Relaxed crystal structures

BaGe2NbN5 (P-62c), relaxed in r2SCAN:
{"group": "P-62c", "cell": {"a": 5.432, "c": 10.514}, "sites": [["Ba", "2c", "1/3", "2/3", 0.25], ["Ge", "4f", "1/3", "2/3", 0.5815], ["Nb", "2a", 0, 0, 0], ["N", "4e", 0, 0, 0.1917], ["N", "6g", 0.3781, 0, 0]]}

BaGe2NbN5 (P212121), relaxed in r2SCAN:
{"group": "P2_12_12_1", "cell": {"a": 5.26, "b": 9.206, "c": 11.41}, "sites": [["Ba", "4a", 0.114, 0.3511, 0.7245], ["Ge", "4a", 0.3382, 0.3326, 0.042], ["Ge", "4a", 0.8519, 0.5188, -0.0094], ["Nb", "4a", 0.3732, 0.6413, 0.8528], ["N", "4a", 0.697, 0.3353, 0.0259], ["N", "4a", 0.1965, 0.4848, 0.9561], ["N", "4a", 0.7144, 0.5813, 0.852], ["N", "4a", 0.2599, 0.3572, 0.1967], ["N", "4a", 0.8238, 0.6633, 0.0978]]}

BaGe2NbN5 (P212121), relaxed in r2SCAN:
{"group": "P2_12_12_1", "cell": {"a": 5.121, "b": 10.264, "c": 10.978}, "sites": [["Ba", "4a", 0.2999, 0.9144, 0.9825], ["Ge", "4a", 0.3016, 0.3377, 0.0275], ["Ge", "4a", 0.792, 0.327, 0.2109], ["Nb", "4a", 0.289, 0.5239, 0.2659], ["N", "4a", 0.6513, 0.3003, 0.0543], ["N", "4a", 0.1312, 0.3774, 0.1701], ["N", "4a", 0.6504, 0.4811, 0.2595], ["N", "4a", 0.2946, 0.4858, 0.9347], ["N", "4a", 0.7693, 0.1912, 0.3167]]}

BaGe2NbN5 (P21), relaxed in r2SCAN:
{"group": "P2_1", "cell": {"a": 6.097, "b": 5.028, "c": 9.284, "beta": 98.05}, "sites": [["Ba", "2a", 0.4232, 0.5, 0.8002], ["Ge", "2a", 0.1382, 0.0003, 0.565], ["Ge", "2a", 0.6422, -0.001, 0.5796], ["Nb", "2a", 0.965, 0.0477, 0.8833], ["N", "2a", 0.9911, 0.4251, 0.9142], ["N", "2a", 0.1865, 0.9723, 0.7607], ["N", "2a", 0.6744, -0.0168, 0.7745], ["N", "2a", 0.1347, 0.3633, 0.5187], ["N", "2a", 0.6228, 0.3529, 0.513]]}

BaGe2NbN5 (R3m), relaxed in r2SCAN:
{"group": "R3m", "cell": {"a": 6.031, "c": 23.228}, "sites": [["Ba", "3a", 0, 0, 0.782], ["Ba", "3a", 0, 0, 0.2155], ["Ge", "3a", 0, 0, 0.0736], ["Ge", "9b", 0.8282, 0.1718, 0.9589], ["Nb", "3a", 0, 0, 0.3801], ["Nb", "3a", 0, 0, 0.5081], ["N", "3a", 0, 0, -0.0116], ["N", "9b", 0.1712, 0.8288, 0.0935], ["N", "9b", 0.4973, 0.5027, 0.9856], ["N", "9b", 0.8268, 0.1732, 0.8803]]}

BaGe2NbN5 (P63/mmc), no spin, relaxed in r2SCAN:
{"group": "P6_3/mmc", "cell": {"a": 6.146, "c": 24.785}, "sites": [["Ba", "4e", 0, 0, 0.144], ["Ba", "2c", "1/3", "2/3", 0.25], ["Nb", "2a", 0, 0, 0], ["Nb", "4f", "2/3", "1/3", 0.1733], ["Ge", "12k", 0.4968, 0.5032, 0.074], ["N", "12k", 0.162, 0.838, 0.0502], ["N", "4f", "2/3", "1/3", 0.0539], ["N", "12k", 0.4957, 0.5043, 0.1486], ["N", "2d", "2/3", "1/3", 0.25]]}

BaGe2NbN5 (P63mc), relaxed in r2SCAN:
{"group": "P6_3mc", "cell": {"a": 6.05, "c": 15.444}, "sites": [["Ba", "2a", 0, 0, 0.174], ["Ba", "2b", "2/3", "1/3", 0.8232], ["Ge", "2b", "1/3", "2/3", 0.1096], ["Ge", "6c", 0.1609, 0.8391, 0.9375], ["Nb", "2b", "2/3", "1/3", 0.0704], ["Nb", "2b", "2/3", "1/3", 0.2629], ["N", "2b", "1/3", "2/3", 0.9834], ["N", "6c", 0.5047, 0.4953, 0.1393], ["N", "6c", 0.8303, 0.1697, 0.9761], ["N", "6c", 0.1732, 0.8268, 0.8197]]}

BaGe2NbN5 (P212121), relaxed in r2SCAN:
{"group": "P2_12_12_1", "cell": {"a": 5.12, "b": 8.488, "c": 12.873}, "sites": [["Ba", "4a", 0.5155, 0.9965, 0.1588], ["Ge", "4a", 0.0291, 0.2966, 0.077], ["Ge", "4a", 0.5214, 0.5265, 0.0405], ["Nb", "4a", 0.0289, 0.6788, 0.154], ["N", "4a", 0.3641, 0.3289, 0.0222], ["N", "4a", 0.8716, 0.4923, 0.072], ["N", "4a", 0.3928, 0.6313, 0.153], ["N", "4a", 0.0542, 0.2049, 0.2027], ["N", "4a", 0.4829, 0.6309, 0.9186]]}

BaGe2NbN5 (Pna21), relaxed in r2SCAN:
{"group": "Pna2_1", "cell": {"a": 8.46, "b": 12.82, "c": 5.107}, "sites": [["Ba", "4a", 0.7516, 0.1606, 0.51], ["Ge", "4a", 0.0479, 0.0757, 0.0002], ["Ge", "4a", 0.2758, 0.0411, 0.5085], ["Nb", "4a", 0.4333, 0.1534, 0.0223], ["N", "4a", 0.0713, 0.0342, 0.3543], ["N", "4a", 0.249, 0.0677, 0.8634], ["N", "4a", 0.3883, 0.152, 0.3871], ["N", "4a", 0.9588, 0.2018, -0.0503], ["N", "4a", 0.3733, 0.9164, 0.468]]}

BaGe2NbN5 (P21/c), relaxed in r2SCAN:
{"group": "P2_1/c", "cell": {"a": 15.326, "b": 5.131, "c": 16.998, "beta": 123.35}, "sites": [["Ba", "4e", 0.1616, 0.2512, 0.2009], ["Ba", "4e", 0.3435, 0.2596, 0.5419], ["Ge", "4e", 0.0754, 0.7511, 0.8101], ["Ge", "4e", 0.0445, 0.257, 0.9087], ["Ge", "4e", 0.421, 0.7161, 0.2333], ["Ge", "4e", 0.4628, 0.2266, 0.3708], ["Nb", "4e", 0.1533, 0.7648, 0.0415], ["Nb", "4e", 0.3438, 0.7252, 0.3845], ["N", "4e", 0.0334, 0.1015, 0.8027], ["N", "4e", 0.072, 0.6095, 0.9077], ["N", "4e", 0.1571, 0.1242, 0.0167], ["N", "4e", 0.1985, 0.7116, 0.8216], ["N", "4e", 0.9216, 0.2569, 0.9005], ["N", "4e", 0.4914, 0.4018, 0.2905], ["N", "4e", 0.4213, 0.8865, 0.3288], ["N", "4e", 0.3509, 0.3603, 0.3677], ["N", "4e", 0.2941, 0.6541, 0.1291], ["N", "4e", 0.5856, 0.2124, 0.4849]]}

BaGe2NbN5 (P212121), relaxed in r2SCAN:
{"group": "P2_12_12_1", "cell": {"a": 5.373, "b": 8.495, "c": 12.026}, "sites": [["Ba", "4a", 0.4865, 0.9361, 0.1667], ["Ge", "4a", 0.0058, 0.292, 0.0846], ["Nb", "4a", 0.4809, 0.5279, 0.0384], ["Ge", "4a", -0.0126, 0.655, 0.1675], ["N", "4a", 0.2742, 0.3439, -0.0126], ["N", "4a", 0.8267, 0.4798, 0.0993], ["N", "4a", 0.3202, 0.6075, 0.1637], ["N", "4a", 0.1562, 0.1944, 0.1991], ["N", "4a", 0.4509, 0.6743, 0.9244]]}

BaGe2NbN5 (P212121), relaxed in r2SCAN+rVV10:
{"group": "P2_12_12_1", "cell": {"a": 5.09, "b": 8.441, "c": 12.865}, "sites": [["Ba", "4a", 0.5158, 0.9994, 0.1591], ["Ge", "4a", 0.0329, 0.2966, 0.0767], ["Ge", "4a", 0.5263, 0.5271, 0.0409], ["Nb", "4a", 0.033, 0.6806, 0.1539], ["N", "4a", 0.3747, 0.3258, 0.0265], ["N", "4a", 0.8795, 0.4942, 0.0704], ["N", "4a", 0.4004, 0.6356, 0.1526], ["N", "4a", 0.0471, 0.2042, 0.2024], ["N", "4a", 0.4837, 0.6274, 0.9176]]}

BaGe2NbN5 (R3m), relaxed in r2SCAN+rVV10:
{"group": "R3m", "cell": {"a": 6.013, "c": 23.131}, "sites": [["Ba", "3a", 0, 0, 0.782], ["Ba", "3a", 0, 0, 0.2154], ["Ge", "3a", 0, 0, 0.0743], ["Ge", "9b", 0.8284, 0.1716, 0.9592], ["Nb", "3a", 0, 0, 0.3803], ["Nb", "3a", 0, 0, 0.508], ["N", "3a", 0, 0, -0.011], ["N", "9b", 0.1713, 0.8287, 0.0944], ["N", "9b", 0.4972, 0.5028, 0.9861], ["N", "9b", 0.8275, 0.1725, 0.8804]]}

BaGe2NbN5 (P21/c), relaxed in r2SCAN:
{"group": "P2_1/c", "cell": {"a": 6.438, "b": 10.072, "c": 10.421, "beta": 126.63}, "sites": [["Ba", "4e", 0.1562, 0.0521, 0.2699], ["Ge", "4e", 0.3275, 0.087, 0.7241], ["Ge", "4e", 0.4227, 0.1921, 0.0565], ["Nb", "4e", 0.1938, 0.7372, 0.0808], ["N", "4e", 0.0158, 0.6322, 0.9001], ["N", "4e", 0.0789, 0.1535, 0.9529], ["N", "4e", 0.3459, 0.5945, 0.2566], ["N", "4e", 0.4818, 0.6772, 0.5795], ["N", "4e", 0.4998, 0.1398, 0.6434]]}

BaGe2NbN5 (P21/c), relaxed in r2SCAN+rVV10:
{"group": "P2_1/c", "cell": {"a": 6.418, "b": 10.025, "c": 10.383, "beta": 126.59}, "sites": [["Ba", "4e", 0.1573, 0.0542, 0.2709], ["Ge", "4e", 0.3254, 0.0866, 0.7226], ["Ge", "4e", 0.4228, 0.1915, 0.0561], ["Nb", "4e", 0.1939, 0.7386, 0.0812], ["N", "4e", 0.0176, 0.6327, 0.9001], ["N", "4e", 0.0795, 0.1513, 0.9531], ["N", "4e", 0.3432, 0.5951, 0.2562], ["N", "4e", 0.4823, 0.6762, 0.5802], ["N", "4e", 0.4983, 0.139, 0.6415]]}
